Relaxed structures from a DFT study of SF4 adsorbed on bare anatase TiO2(101)

They can include metastable forms and reference structures, such as a clean host or a free molecule. Learned potentials proposed many of the starting structures, and made any amorphous part.

A slab (F4O96STi48), relaxed in r2SCAN+rVV10 with the first 36 atoms held:
149
Lattice="11.3252 0 0 0 10.2475 0 0 0 34" pbc="T T F"
O 3.773 1.525 5
O 7.548 1.525 5
O 11.323 1.525 5
O 1.885 6.649 5
O 5.661 6.649 5
O 9.436 6.649 5
O 1.886 3.627 5.66
O 5.661 3.627 5.66
O 9.436 3.627 5.66
O 3.773 8.751 5.66
O 7.548 8.751 5.66
O 11.323 8.751 5.66
Ti 3.774 3.12 5.878
Ti 7.549 3.12 5.878
Ti 11.324 3.12 5.878
Ti 1.886 8.243 5.878
Ti 5.661 8.243 5.878
Ti 9.436 8.243 5.878
Ti 3.773 0.345 6.408
Ti 7.548 0.345 6.408
Ti 11.323 0.345 6.408
O 3.773 5.083 6.402
O 7.548 5.083 6.402
O 11.323 5.083 6.402
Ti 1.885 5.469 6.408
Ti 5.66 5.469 6.408
Ti 9.435 5.469 6.408
O 1.886 10.207 6.402
O 5.661 10.207 6.402
O 9.436 10.207 6.402
O 3.773 2.171 7.378
O 7.549 2.171 7.378
O 11.324 2.171 7.378
O 1.886 7.295 7.378
O 5.661 7.295 7.378
O 9.436 7.295 7.378
O 7.549 10.166 8.448
O 1.884 5.034 8.465
O 5.658 5.04 8.45
O 9.438 5.039 8.452
O 3.774 10.167 8.453
O 11.323 10.167 8.451
Ti 3.773 1.669 9.32
Ti 7.548 1.672 9.319
Ti 11.321 1.671 9.32
Ti 1.887 6.777 9.308
Ti 5.661 6.795 9.319
Ti 9.438 6.794 9.321
O 1.885 2.072 9.373
O 5.66 2.071 9.37
O 9.436 2.072 9.371
O 0.003 7.19 9.373
O 3.771 7.191 9.373
O 7.549 7.193 9.368
O 7.548 3.565 9.95
O 1.887 8.689 9.934
O 5.66 8.689 9.938
O 9.439 8.689 9.936
O 3.771 3.564 9.951
O 11.324 3.564 9.956
Ti 1.886 3.932 10.032
Ti 5.659 3.951 9.992
Ti 9.436 3.954 9.996
Ti 0.005 9.072 9.99
Ti 3.768 9.072 9.994
Ti 7.549 9.073 9.986
O 0.008 0.615 10.846
O 3.761 0.617 10.848
O 7.548 0.611 10.838
O 5.664 5.735 10.841
O 9.437 5.737 10.843
O 1.891 5.729 10.852
O 1.887 3.519 12.012
O 5.643 3.532 11.959
O 9.444 3.537 11.966
O 0.003 8.662 11.952
O 3.771 8.663 11.954
O 7.551 8.659 11.951
Ti 3.774 0.204 12.809
Ti 7.548 0.198 12.803
Ti 11.316 0.203 12.805
Ti 1.89 5.301 12.774
Ti 5.666 5.324 12.807
Ti 9.44 5.323 12.814
O 1.883 0.594 12.899
O 5.657 0.59 12.853
O 9.437 0.588 12.857
O 0.005 5.705 12.852
O 3.772 5.698 12.865
O 7.553 5.704 12.857
O 7.549 2.083 13.407
O 1.89 7.203 13.427
O 5.664 7.201 13.418
O 9.439 7.202 13.425
O 3.771 2.068 13.499
O 11.318 2.069 13.478
Ti 5.663 2.48 13.486
Ti 9.431 2.483 13.494
Ti 0.01 7.594 13.472
Ti 3.769 7.595 13.478
Ti 7.552 7.603 13.479
Ti 1.879 2.432 13.621
O 5.681 4.24 14.343
O 3.775 9.356 14.336
O 7.549 9.358 14.336
O 11.319 9.354 14.335
O 9.453 4.244 14.357
O 1.875 4.268 14.379
O 5.729 2.004 15.428
O 9.377 2.006 15.434
O 3.795 7.125 15.423
O 7.545 7.11 15.43
O 11.317 7.117 15.416
O 1.846 2.065 15.572
Ti 1.905 3.881 16.273
O 3.79 4.265 16.312
O 5.676 9.335 16.349
Ti 5.66 3.842 16.378
Ti 9.444 3.831 16.403
O 0.014 4.211 16.434
O 7.552 4.218 16.401
Ti 7.544 8.933 16.39
Ti 3.804 8.969 16.36
Ti 11.287 8.967 16.352
O 9.419 9.332 16.357
O 1.884 9.396 16.37
Ti 5.676 1.058 16.925
Ti 9.406 1.055 16.933
Ti 0.004 6.194 16.933
Ti 3.781 6.198 16.939
Ti 7.552 6.168 16.937
O 3.819 0.555 17.082
O 11.274 0.567 17.075
O 1.892 5.709 17.111
O 7.542 0.525 17.187
Ti 1.872 0.897 17.173
O 5.666 5.671 17.168
O 9.441 5.674 17.151
O 5.593 2.666 17.797
O 9.438 2.653 17.808
O 3.782 7.812 17.783
O 7.548 7.774 17.803
O 11.317 7.805 17.776
O 2.123 2.801 17.92
F 1.852 0.47 18.925
F 3.304 4.383 19.175
S 2.873 2.888 19.494
F 1.453 3.155 20.093
F 3.484 3.14 21.024

A slab (F4O96STi48), relaxed in r2SCAN+rVV10 with the first 36 atoms held:
149
Lattice="11.3252 0 0 0 10.2475 0 0 0 34" pbc="T T F"
O 3.773 1.525 5
O 7.548 1.525 5
O 11.323 1.525 5
O 1.885 6.649 5
O 5.661 6.649 5
O 9.436 6.649 5
O 1.886 3.627 5.66
O 5.661 3.627 5.66
O 9.436 3.627 5.66
O 3.773 8.751 5.66
O 7.548 8.751 5.66
O 11.323 8.751 5.66
Ti 3.774 3.12 5.878
Ti 7.549 3.12 5.878
Ti 11.324 3.12 5.878
Ti 1.886 8.243 5.878
Ti 5.661 8.243 5.878
Ti 9.436 8.243 5.878
Ti 3.773 0.345 6.408
Ti 7.548 0.345 6.408
Ti 11.323 0.345 6.408
O 3.773 5.083 6.402
O 7.548 5.083 6.402
O 11.323 5.083 6.402
Ti 1.885 5.469 6.408
Ti 5.66 5.469 6.408
Ti 9.435 5.469 6.408
O 1.886 10.207 6.402
O 5.661 10.207 6.402
O 9.436 10.207 6.402
O 3.773 2.171 7.378
O 7.549 2.171 7.378
O 11.324 2.171 7.378
O 1.886 7.295 7.378
O 5.661 7.295 7.378
O 9.436 7.295 7.378
O 9.436 5.042 8.447
O 1.885 5.044 8.451
O 5.661 5.043 8.453
O 0 10.162 8.452
O 3.772 10.158 8.465
O 7.546 10.163 8.451
Ti 0 1.671 9.32
Ti 3.774 1.653 9.308
Ti 7.548 1.672 9.319
Ti 1.884 6.795 9.32
Ti 5.661 6.793 9.32
Ti 9.436 6.796 9.319
O 1.89 2.066 9.373
O 5.659 2.067 9.373
O 9.436 2.069 9.368
O 3.772 7.196 9.373
O 7.547 7.195 9.37
O 11.323 7.196 9.371
O 0.001 3.566 9.936
O 3.774 3.565 9.934
O 7.547 3.566 9.938
O 9.435 8.689 9.95
Ti 1.893 3.948 9.99
Ti 5.655 3.948 9.994
Ti 9.437 3.95 9.986
O 1.886 8.687 9.956
O 5.659 8.688 9.951
Ti 3.773 9.056 10.032
Ti 7.547 9.075 9.992
Ti 11.323 9.078 9.996
O -0.001 0.613 10.843
O 7.551 0.612 10.841
O 1.895 5.739 10.846
O 5.648 5.74 10.848
O 9.436 5.734 10.838
O 3.778 0.606 10.852
O 1.89 3.539 11.951
O 5.658 3.539 11.954
O 9.438 3.535 11.951
O 3.774 8.643 12.012
O 0.006 8.661 11.966
O 7.531 8.656 11.959
Ti 0.002 0.199 12.814
Ti 3.777 0.177 12.775
Ti 7.553 0.2 12.807
Ti 1.878 5.326 12.805
Ti 5.661 5.327 12.809
Ti 9.435 5.322 12.803
O 1.893 0.581 12.853
O 5.66 0.575 12.865
O 9.44 0.58 12.857
O 3.77 5.718 12.899
O 7.544 5.713 12.853
O 11.324 5.712 12.857
O 0.001 2.078 13.425
O 3.777 2.079 13.426
O 7.551 2.077 13.419
O 9.436 7.206 13.407
Ti 1.897 2.47 13.472
Ti 5.656 2.471 13.478
Ti 9.439 2.479 13.479
O 1.88 7.193 13.478
O 5.658 7.192 13.499
Ti 7.551 7.604 13.486
Ti 11.319 7.607 13.494
Ti 3.767 7.556 13.621
O 1.88 4.23 14.335
O 5.662 4.232 14.336
O 9.436 4.235 14.336
O 7.568 9.364 14.343
O 0.015 9.368 14.357
O 3.763 9.391 14.379
O 1.879 1.993 15.416
O 5.682 2.001 15.423
O 9.432 1.986 15.43
O 7.616 7.128 15.428
O 11.264 7.13 15.434
O 3.733 7.189 15.571
O 7.563 4.211 16.349
Ti 3.793 9.005 16.274
O 5.677 9.388 16.314
Ti 1.85 3.843 16.352
Ti 5.691 3.845 16.36
Ti 9.431 3.809 16.39
O 11.306 4.208 16.356
O 3.771 4.272 16.369
Ti 0.007 8.954 16.403
Ti 7.547 8.966 16.378
O 1.901 9.335 16.434
O 9.439 9.341 16.401
Ti 9.439 1.044 16.937
Ti 1.891 1.071 16.932
Ti 5.669 1.074 16.939
Ti 7.563 6.181 16.925
Ti 11.293 6.178 16.932
O 3.779 0.585 17.111
O 1.835 5.69 17.074
O 5.706 5.678 17.082
O 7.553 0.547 17.168
O 0.003 0.55 17.151
O 9.429 5.649 17.187
Ti 3.759 6.02 17.172
O 9.435 2.65 17.803
O 1.879 2.681 17.776
O 5.669 2.688 17.782
O 0 7.776 17.808
O 7.481 7.789 17.797
O 4.01 7.923 17.919
F 3.738 5.593 18.924
F 5.187 9.506 19.176
S 4.765 8.008 19.492
F 3.346 8.266 20.097
F 5.381 8.258 21.02

A slab (F4O96STi48), relaxed in r2SCAN+rVV10 with the first 36 atoms held:
149
Lattice="11.3252 0 0 0 10.2475 0 0 0 34" pbc="T T F"
O 3.773 1.525 5
O 7.548 1.525 5
O 11.323 1.525 5
O 1.885 6.649 5
O 5.661 6.649 5
O 9.436 6.649 5
O 1.886 3.627 5.66
O 5.661 3.627 5.66
O 9.436 3.627 5.66
O 3.773 8.751 5.66
O 7.548 8.751 5.66
O 11.323 8.751 5.66
Ti 3.774 3.12 5.878
Ti 7.549 3.12 5.878
Ti 11.324 3.12 5.878
Ti 1.886 8.243 5.878
Ti 5.661 8.243 5.878
Ti 9.436 8.243 5.878
Ti 3.773 0.345 6.408
Ti 7.548 0.345 6.408
Ti 11.323 0.345 6.408
O 3.773 5.083 6.402
O 7.548 5.083 6.402
O 11.323 5.083 6.402
Ti 1.885 5.469 6.408
Ti 5.66 5.469 6.408
Ti 9.435 5.469 6.408
O 1.886 10.207 6.402
O 5.661 10.207 6.402
O 9.436 10.207 6.402
O 3.773 2.171 7.378
O 7.549 2.171 7.378
O 11.324 2.171 7.378
O 1.886 7.295 7.378
O 5.661 7.295 7.378
O 9.436 7.295 7.378
O -0.001 10.167 8.45
O 3.774 10.165 8.448
O 1.885 5.038 8.452
O 5.663 5.038 8.453
O 9.435 5.035 8.467
O 7.547 10.167 8.451
Ti 3.775 1.672 9.319
Ti 7.55 1.671 9.32
Ti 11.321 1.682 9.307
Ti 1.888 6.794 9.321
Ti 5.664 6.793 9.322
Ti 9.432 6.759 9.314
O 1.885 2.071 9.371
O 5.661 2.071 9.372
O 9.438 2.07 9.377
O 3.774 7.191 9.368
O 7.55 7.189 9.372
O 11.322 7.19 9.368
O 3.773 3.565 9.948
O 1.885 8.687 9.937
O 5.662 8.687 9.938
O 9.436 8.69 9.933
O -0.001 3.563 9.951
O 7.549 3.564 9.954
Ti 1.887 3.953 9.994
Ti 5.663 3.953 9.997
Ti 3.775 9.072 9.984
Ti 7.557 9.07 9.989
Ti 11.313 9.059 9.976
Ti 9.434 3.936 10.06
O 3.774 0.609 10.84
O 7.557 0.613 10.845
O 11.315 0.614 10.842
O 1.885 5.735 10.845
O 5.659 5.734 10.845
O 9.438 5.735 10.856
O 1.881 3.533 11.963
O 5.668 3.533 11.968
O 9.437 3.525 12.002
O 3.772 8.655 11.953
O 7.552 8.659 11.951
O 11.321 8.659 11.95
Ti 3.776 0.198 12.801
Ti 7.55 0.2 12.803
Ti 11.317 0.235 12.75
Ti 1.895 5.319 12.814
Ti 5.665 5.317 12.817
Ti 9.424 5.261 12.815
O 1.884 0.588 12.853
O 5.662 0.585 12.859
O 9.439 0.578 12.897
O 3.774 5.7 12.859
O 7.549 5.697 12.861
O 11.321 5.7 12.866
O 3.775 2.078 13.42
O 1.885 7.194 13.435
O 5.66 7.196 13.427
O 9.436 7.202 13.428
Ti 11.307 7.568 13.444
O 0.001 2.07 13.465
O 7.548 2.068 13.467
Ti 1.892 2.477 13.487
Ti 5.663 2.476 13.495
Ti 3.776 7.601 13.477
Ti 7.559 7.595 13.473
Ti 9.431 2.433 13.673
O 0.014 9.364 14.331
O 3.768 9.355 14.34
O 7.536 9.35 14.335
O 1.887 4.237 14.354
O 5.662 4.237 14.359
O 9.426 4.25 14.387
O 1.94 2 15.431
O 5.631 1.996 15.44
O 3.778 7.108 15.431
O 7.551 7.109 15.418
O 11.309 7.133 15.436
O 9.431 2.012 15.532
Ti 11.287 9.08 16.208
O 9.436 9.363 16.344
Ti 1.905 3.822 16.394
Ti 5.667 3.824 16.404
Ti 9.405 3.756 16.405
O 3.768 4.215 16.407
O 7.545 4.209 16.419
O 11.319 4.236 16.374
Ti 3.767 8.936 16.382
Ti 7.541 8.967 16.359
O 1.89 9.332 16.367
O 5.65 9.336 16.363
Ti 1.917 1.047 16.928
Ti 5.65 1.045 16.941
Ti 11.298 6.1 16.863
Ti 3.775 6.172 16.937
Ti 7.557 6.188 16.93
O 0.038 0.549 17.072
O 7.511 0.549 17.138
O 1.869 5.674 17.148
O 5.659 5.674 17.147
O 3.773 0.522 17.185
O 9.443 5.692 17.156
Ti 9.409 0.985 17.337
O 1.873 2.651 17.801
O 5.652 2.651 17.809
O 3.752 7.771 17.806
O 7.549 7.795 17.779
O 11.304 7.812 17.846
O 9.434 2.713 17.895
F 9.529 0.185 18.947
S 0.025 8.397 19.51
F 9.939 7.769 19.711
F 0.911 7.138 19.848
F 0.035 8.763 21.12
